Relaxed crystal structures

Zn4Te3S (I-42m), relaxed in r2SCAN+rVV10:
{"group": "I-42m", "cell": {"a": 5.908, "c": 11.768}, "sites": [["S", "2a", 0, 0, 0], ["Te", "2b", 0, 0, 0.5], ["Te", "4d", 0, 0.5, 0.25], ["Zn", "8i", 0.229, 0.229, 0.1172]]}

Zn2TeS (Pmc21), relaxed in r2SCAN+rVV10:
{"group": "Pmc2_1", "cell": {"a": 4.049, "b": 6.983, "c": 6.641}, "sites": [["Zn", "2a", 0, 0.3562, 0.016], ["Zn", "2b", 0.5, 0.8084, -0.0281], ["S", "2a", 0, 0.3399, 0.368], ["Te", "2b", 0.5, 0.8287, 0.3659]]}

Zn3Te2S (I-4m2), relaxed in r2SCAN+rVV10:
{"group": "I-4m2", "cell": {"a": 4.149, "c": 17.407}, "sites": [["S", "2a", 0, 0, 0], ["Te", "4e", 0, 0, 0.3403], ["Zn", "4f", 0, 0.5, 0.0693], ["Zn", "2d", 0, 0.5, 0.75]]}

Zn5Te3S2 (I-4m2), relaxed in r2SCAN+rVV10:
{"group": "I-4m2", "cell": {"a": 4.116, "c": 28.776}, "sites": [["Te", "2a", 0, 0, 0], ["Te", "4e", 0, 0, 0.1949], ["S", "4e", 0, 0, 0.4026], ["Zn", "4f", 0, 0.5, 0.055], ["Zn", "4f", 0, 0.5, 0.8602], ["Zn", "2c", 0, 0.5, 0.25]]}

Zn4Te3S (Pmn21), relaxed in r2SCAN+rVV10:
{"group": "Pmn2_1", "cell": {"a": 8.326, "b": 7.203, "c": 6.852}, "sites": [["S", "2a", 0, 0.8289, 0], ["Te", "2a", 0, 0.1587, 0.5002], ["Te", "4b", 0.2482, 0.3297, 0.0009], ["Zn", "2a", 0, 0.8263, 0.3419], ["Zn", "2a", 0, 0.1346, 0.8839], ["Zn", "4b", 0.2689, 0.3228, 0.3844]]}
